Relaxed structures: Pm-3m LaAlO3(110) on R3c BiFeO3(11-20)

2 cells of LaAlO3(110) on 1 of BiFeO3(11-20), with [1-10] along [1-10-1]; the film is strained by +4.9% and +4.1% in the plane and −1.9% along its normal. The learned potential PET-MAD placed the film on the substrate, for up to three pairs of terminations. DFT then relaxed up to 6 Å on each side of the interface, with the rest of the substrate held and the rest of the film rigid, and the same atoms of each slab alone.

The interface (14 Al, 14 Bi, 14 Fe, 14 La and 84 O atoms), relaxed in r2SCAN+rVV10:
140
Lattice="5.5861 0 0 0.056 7.88 0 0 0 50.4" pbc="T T F"
O 1.522 2.334 6.657
O 3.666 6.381 6.815
O 0.535 4.787 7.132
Bi 2.455 4.112 7.504
Fe 5.257 6.23 7.717
Bi 2.62 0.006 7.946
O 0.269 0.144 7.937
Fe 0.297 2.053 7.944
O 4.515 2.692 8.982
O 2.014 6.145 9.081
O 1.663 2.656 9.306
O 4.798 6.052 9.546
O 3.372 0.372 10.183
Fe 3.112 2.246 10.534
Bi 0.065 3.957 10.561
Fe 3.115 6.069 10.588
Bi 0.062 7.845 10.601
O 3.373 4.194 10.951
O 4.91 2.113 11.682
O 1.757 6.564 11.883
O 4.549 6.59 12.065
O 2.11 2.106 12.212
O 0.609 4.245 12.952
Bi 2.832 0.027 13.336
Fe 0.333 2.194 13.336
Bi 2.86 3.967 13.336
Fe 0.361 6.134 13.336
O 0.581 0.304 13.72
O 2.138 6.046 14.46
O 4.521 2.65 14.607
O 1.728 2.65 14.844
O 4.931 6.046 14.991
O 3.374 0.304 15.731
Bi 0.039 0.027 16.115
Fe 3.126 2.194 16.115
Bi 0.067 3.967 16.115
Fe 3.154 6.134 16.115
O 3.402 4.245 16.499
O 4.903 2.106 17.239
O 1.756 6.59 17.386
O 4.549 6.59 17.623
O 2.11 2.106 17.77
O 0.609 4.245 18.51
Bi 2.832 0.027 18.894
Fe 0.333 2.194 18.894
Bi 2.86 3.967 18.894
Fe 0.361 6.134 18.894
O 0.581 0.304 19.278
O 2.138 6.046 20.018
O 4.529 2.671 20.162
O 1.727 2.654 20.388
O 4.932 6.02 20.537
O 3.386 0.294 21.263
Bi 0.03 0.006 21.653
Fe 3.11 2.18 21.67
Bi 0.041 3.954 21.651
Fe 3.144 6.11 21.676
O 3.407 4.223 22.04
O 4.89 2.087 22.757
O 1.759 6.538 22.956
O 4.545 6.573 23.126
O 2.088 2.093 23.298
O 0.558 4.199 24.206
Fe 0.281 2.163 24.413
Fe 0.313 6.128 24.412
Bi 2.85 3.879 24.478
Bi 2.875 7.848 24.489
O 0.61 0.274 24.765
O 2.084 6.014 25.625
O 4.434 2.356 25.709
O 1.735 2.561 25.92
O 4.784 6.118 25.998
O 3.003 0.263 27.007
Al 3.146 2.224 27.133
La 0.284 4.17 27.126
Al 3.196 6.119 27.13
La 0.288 0.195 27.17
O 3.316 4.208 27.341
O 4.634 2.05 28.338
O 1.61 6.152 28.294
O 1.834 2.2 28.512
O 4.425 6.355 28.547
La 3.083 0.262 29.741
Al 0.343 2.197 29.739
O 0.247 4.182 29.667
Al 0.337 6.166 29.745
O 0.422 0.243 29.826
La 3.117 4.183 29.772
O 4.449 2.198 30.993
O 1.823 6.09 30.979
O 1.654 2.289 31.103
O 4.626 6.151 31.119
La 0.308 0.244 32.365
O 3.101 0.244 32.365
Al 3.115 2.214 32.365
La 0.336 4.184 32.365
O 3.129 4.184 32.365
Al 3.143 6.154 32.365
O 1.718 2.214 33.675
O 4.511 2.214 33.675
O 1.746 6.154 33.675
O 4.539 6.154 33.675
O 0.308 0.244 34.984
La 3.101 0.244 34.984
Al 0.322 2.214 34.984
O 0.336 4.184 34.984
La 3.129 4.184 34.984
Al 0.35 6.154 34.984
O 1.718 2.214 36.293
O 4.511 2.214 36.293
O 1.746 6.154 36.293
O 4.539 6.154 36.293
La 0.308 0.244 37.603
O 3.101 0.244 37.603
Al 3.115 2.214 37.603
La 0.336 4.184 37.603
O 3.129 4.184 37.603
Al 3.143 6.154 37.603
O 1.56 2.214 38.786
O 1.588 6.154 38.786
O 4.392 2.213 39.032
O 4.42 6.153 39.032
O 0.246 0.245 40.243
La 3.171 0.242 40.214
Al 0.327 2.215 40.235
O 0.274 4.185 40.243
La 3.199 4.182 40.214
Al 0.354 6.155 40.235
O 1.869 2.217 41.282
O 1.897 6.157 41.282
O 4.651 2.215 41.82
O 4.679 6.155 41.82
O 3.085 0.246 42.74
Al 2.977 2.211 42.716
O 3.113 4.186 42.74
Al 3.005 6.151 42.716
La 0.547 0.247 42.905
La 0.575 4.187 42.905
O 1.519 2.221 43.83
O 1.547 6.161 43.83

The strained slab of Pm-3m LaAlO3(110) alone (14 Al, 14 La and 42 O atoms), relaxed in r2SCAN+rVV10:
70
Lattice="5.5861 0 0 0.056 7.88 0 0 0 30.72" pbc="T T F"
O 1.402 2.213 6.528
O 4.868 6.15 6.53
La 0.318 0.227 7.412
La 0.337 4.168 7.412
O 3.076 0.225 7.527
O 3.145 4.179 7.522
Al 2.885 2.202 7.575
Al 3.38 6.146 7.574
O 4.657 2.187 8.466
O 1.595 6.13 8.484
O 1.915 2.22 9.08
O 4.343 6.156 9.083
O 0.326 0.235 10.058
La 3.1 0.233 10.115
Al 0.34 2.202 10.096
O 0.315 4.17 10.062
La 3.133 4.176 10.107
Al 0.336 6.143 10.093
O 4.374 2.195 11.268
O 1.885 6.138 11.27
O 1.541 2.206 11.556
O 4.719 6.153 11.557
La 0.308 0.233 12.73
O 3.102 0.233 12.73
Al 3.116 2.203 12.73
La 0.337 4.173 12.73
O 3.129 4.173 12.73
Al 3.143 6.143 12.73
O 1.719 2.203 14.039
O 4.512 2.203 14.039
O 1.747 6.143 14.039
O 4.54 6.143 14.039
O 0.308 0.233 15.349
La 3.102 0.233 15.349
Al 0.323 2.203 15.349
O 0.337 4.173 15.349
La 3.129 4.173 15.349
Al 0.351 6.143 15.349
O 1.719 2.203 16.658
O 4.512 2.203 16.658
O 1.747 6.143 16.658
O 4.54 6.143 16.658
La 0.308 0.233 17.968
O 3.102 0.233 17.968
Al 3.116 2.203 17.968
La 0.337 4.173 17.968
O 3.129 4.173 17.968
Al 3.143 6.143 17.968
O 1.56 2.203 19.151
O 1.588 6.143 19.151
O 4.393 2.202 19.397
O 4.421 6.142 19.397
O 0.247 0.234 20.608
La 3.172 0.231 20.579
Al 0.327 2.204 20.6
O 0.275 4.174 20.608
La 3.2 4.171 20.579
Al 0.355 6.144 20.6
O 1.87 2.206 21.647
O 1.898 6.146 21.647
O 4.652 2.204 22.185
O 4.68 6.144 22.185
O 3.086 0.235 23.105
Al 2.978 2.2 23.081
O 3.114 4.175 23.105
Al 3.006 6.14 23.081
La 0.548 0.236 23.27
La 0.576 4.176 23.27
O 1.52 2.211 24.195
O 1.548 6.151 24.195

The interface (14 Al, 14 Bi, 14 Fe, 14 La and 84 O atoms), relaxed in r2SCAN+rVV10:
140
Lattice="5.5861 0 0 0.056 7.88 0 0 0 50.4" pbc="T T F"
O 4.912 6.392 6.628
O 4.063 2.025 6.798
O 0.681 3.94 7.272
Bi 3.659 0.005 7.511
Bi 2.898 3.822 7.743
Fe 0.043 2.312 7.94
Fe 0.363 5.732 7.944
O 0.051 0.487 8.283
O 2.006 5.811 8.875
O 1.801 2.571 9.159
O 4.423 2.894 9.274
O 4.821 5.988 9.488
O 3.378 0.286 10.169
Fe 3.048 6.154 10.502
Bi 5.575 0.065 10.61
Fe 3.067 2.179 10.568
Bi 5.564 4.093 10.743
O 3.353 4.306 11.07
O 4.871 2.115 11.752
O 1.758 6.572 11.869
O 4.549 6.59 12.095
O 2.11 2.106 12.242
O 0.609 4.245 12.982
Bi 2.832 0.027 13.366
Fe 0.333 2.194 13.366
Bi 2.86 3.967 13.366
Fe 0.361 6.134 13.366
O 0.581 0.304 13.75
O 2.138 6.046 14.491
O 4.521 2.65 14.637
O 1.728 2.65 14.874
O 4.931 6.046 15.021
O 3.374 0.304 15.762
Bi 0.039 0.027 16.145
Fe 3.126 2.194 16.145
Bi 0.067 3.967 16.145
Fe 3.154 6.134 16.145
O 3.402 4.245 16.529
O 4.903 2.106 17.27
O 1.756 6.59 17.416
O 4.549 6.59 17.653
O 2.11 2.106 17.8
O 0.609 4.245 18.541
Bi 2.832 0.027 18.924
Fe 0.333 2.194 18.924
Bi 2.86 3.967 18.924
Fe 0.361 6.134 18.924
O 0.581 0.304 19.308
O 2.138 6.046 20.049
O 4.529 2.671 20.192
O 1.727 2.654 20.418
O 4.932 6.02 20.567
O 3.386 0.294 21.293
Bi 0.03 0.006 21.684
Fe 3.111 2.181 21.7
Bi 0.042 3.955 21.682
Fe 3.144 6.11 21.706
O 3.407 4.223 22.072
O 4.891 2.087 22.787
O 1.759 6.538 22.986
O 4.544 6.573 23.157
O 2.088 2.094 23.328
O 0.557 4.199 24.237
Fe 0.281 2.164 24.442
Fe 0.312 6.128 24.442
Bi 2.851 3.878 24.509
Bi 2.875 7.847 24.519
O 0.608 0.275 24.795
O 4.431 2.359 25.736
O 2.083 6.017 25.656
O 1.734 2.559 25.951
O 4.784 6.116 26.028
O 3.009 0.263 27.038
La 0.288 0.195 27.199
Al 3.147 2.224 27.163
La 0.284 4.17 27.156
Al 3.196 6.119 27.16
O 3.313 4.208 27.371
O 1.611 6.155 28.323
O 4.639 2.054 28.364
O 1.838 2.197 28.544
O 4.425 6.352 28.577
O 0.253 4.182 29.697
La 3.084 0.261 29.77
Al 0.344 2.196 29.769
La 3.118 4.182 29.802
Al 0.338 6.166 29.774
O 0.419 0.242 29.855
O 4.449 2.2 31.021
O 1.826 6.092 31.008
O 1.653 2.287 31.134
O 4.628 6.148 31.149
La 0.309 0.243 32.395
O 3.102 0.243 32.395
Al 3.116 2.213 32.395
La 0.337 4.183 32.395
O 3.13 4.183 32.395
Al 3.144 6.153 32.395
O 1.72 2.213 33.704
O 4.513 2.213 33.704
O 1.748 6.153 33.704
O 4.541 6.153 33.704
O 0.309 0.243 35.014
La 3.102 0.243 35.014
Al 0.323 2.213 35.014
O 0.337 4.183 35.014
La 3.13 4.183 35.014
Al 0.351 6.153 35.014
O 1.72 2.213 36.323
O 4.513 2.213 36.323
O 1.748 6.153 36.323
O 4.541 6.153 36.323
La 0.309 0.243 37.632
O 3.102 0.243 37.632
Al 3.116 2.213 37.632
La 0.337 4.183 37.632
O 3.13 4.183 37.632
Al 3.144 6.153 37.632
O 1.561 2.213 38.816
O 1.589 6.153 38.816
O 4.393 2.213 39.062
O 4.421 6.153 39.062
La 3.173 0.241 40.243
La 3.201 4.181 40.243
O 0.247 0.245 40.273
Al 0.328 2.215 40.264
O 0.275 4.185 40.273
Al 0.356 6.155 40.264
O 1.871 2.217 41.312
O 1.899 6.157 41.312
O 4.652 2.215 41.85
O 4.68 6.154 41.85
Al 2.979 2.211 42.746
Al 3.007 6.151 42.746
O 3.086 0.246 42.769
O 3.114 4.186 42.769
La 0.548 0.246 42.935
La 0.576 4.186 42.935
O 1.52 2.221 43.859
O 1.548 6.161 43.859

The interface (14 Al, 14 Bi, 14 Fe, 14 La and 84 O atoms), relaxed in r2SCAN+rVV10:
140
Lattice="5.5861 0 0 0.056 7.88 0 0 0 50.4" pbc="T T F"
O 1.236 6.651 6.558
O 1.953 2.045 6.914
Bi 2.511 0.028 7.557
O 0.556 4.12 7.561
Bi 2.807 3.88 7.812
Fe 0.474 5.918 8.05
Fe 0.45 2.299 8.174
O 0.591 0.458 8.485
O 2.131 5.901 9.057
O 4.46 2.699 9.154
O 1.821 2.822 9.48
O 4.902 6.094 9.495
O 3.373 0.312 10.319
Fe 3.128 6.19 10.641
Bi 0.006 0.077 10.7
Fe 3.163 2.195 10.68
Bi 5.613 4.102 10.78
O 3.432 4.306 11.098
O 4.884 2.174 11.803
O 1.757 6.551 11.965
O 4.549 6.59 12.165
O 2.11 2.106 12.311
O 0.609 4.245 13.052
Bi 2.832 0.027 13.436
Fe 0.333 2.194 13.436
Bi 2.86 3.967 13.436
Fe 0.361 6.134 13.436
O 0.581 0.304 13.819
O 2.138 6.046 14.56
O 4.521 2.65 14.707
O 1.728 2.65 14.944
O 4.931 6.046 15.09
O 3.374 0.304 15.831
Bi 0.039 0.027 16.215
Fe 3.126 2.194 16.215
Bi 0.067 3.967 16.215
Fe 3.154 6.134 16.215
O 3.402 4.245 16.599
O 4.903 2.106 17.339
O 1.756 6.59 17.486
O 4.549 6.59 17.723
O 2.11 2.106 17.869
O 0.609 4.245 18.61
Bi 2.832 0.027 18.994
Fe 0.333 2.194 18.994
Bi 2.86 3.967 18.994
Fe 0.361 6.134 18.994
O 0.581 0.304 19.378
O 2.138 6.046 20.118
O 4.529 2.67 20.261
O 1.726 2.654 20.488
O 4.933 6.022 20.636
O 3.387 0.294 21.361
Bi 0.031 0.006 21.753
Fe 3.11 2.18 21.769
Bi 0.041 3.955 21.75
Fe 3.145 6.11 21.776
O 3.407 4.223 22.14
O 4.891 2.087 22.856
O 1.76 6.537 23.056
O 4.546 6.573 23.226
O 2.089 2.094 23.398
O 0.558 4.199 24.305
Fe 0.281 2.164 24.512
Fe 0.314 6.128 24.511
Bi 2.852 3.878 24.579
Bi 2.875 7.847 24.589
O 0.609 0.275 24.864
O 2.083 6.016 25.726
O 4.431 2.358 25.804
O 1.734 2.56 26.022
O 4.784 6.117 26.096
O 3.006 0.263 27.108
Al 3.148 2.224 27.233
La 0.284 4.17 27.225
Al 3.197 6.119 27.228
La 0.29 0.194 27.269
O 3.315 4.208 27.44
O 4.641 2.052 28.433
O 1.613 6.153 28.394
O 1.84 2.199 28.615
O 4.427 6.354 28.645
La 3.085 0.261 29.84
Al 0.344 2.197 29.838
O 0.251 4.182 29.766
Al 0.339 6.166 29.844
O 0.422 0.243 29.925
La 3.119 4.183 29.872
O 4.447 2.199 31.088
O 1.823 6.091 31.08
O 1.652 2.288 31.205
O 4.625 6.15 31.216
La 0.309 0.244 32.464
O 3.103 0.244 32.464
Al 3.116 2.214 32.464
La 0.337 4.184 32.464
O 3.131 4.184 32.464
Al 3.144 6.154 32.464
O 1.72 2.214 33.774
O 4.513 2.214 33.774
O 1.748 6.154 33.774
O 4.541 6.154 33.774
O 0.309 0.244 35.083
La 3.103 0.244 35.083
Al 0.323 2.214 35.083
O 0.337 4.184 35.083
La 3.131 4.184 35.083
Al 0.351 6.154 35.083
O 1.72 2.214 36.393
O 4.513 2.214 36.393
O 1.748 6.154 36.393
O 4.541 6.154 36.393
La 0.309 0.244 37.702
O 3.103 0.244 37.702
Al 3.116 2.214 37.702
La 0.337 4.184 37.702
O 3.131 4.184 37.702
Al 3.144 6.154 37.702
O 4.672 2.214 38.885
O 4.7 6.154 38.885
O 1.839 2.214 39.131
O 1.867 6.154 39.131
O 0.371 0.242 40.343
La 3.032 0.245 40.313
Al 0.319 2.212 40.334
O 0.399 4.182 40.343
La 3.06 4.185 40.313
Al 0.347 6.152 40.334
O 4.362 2.21 41.381
O 4.39 6.15 41.381
O 1.581 2.212 41.92
O 1.609 6.152 41.92
O 3.118 0.241 42.839
Al 3.254 2.216 42.816
O 3.146 4.181 42.839
Al 3.282 6.156 42.816
La 0.07 0.241 43.004
La 0.098 4.181 43.004
O 4.712 2.206 43.929
O 4.74 6.146 43.929
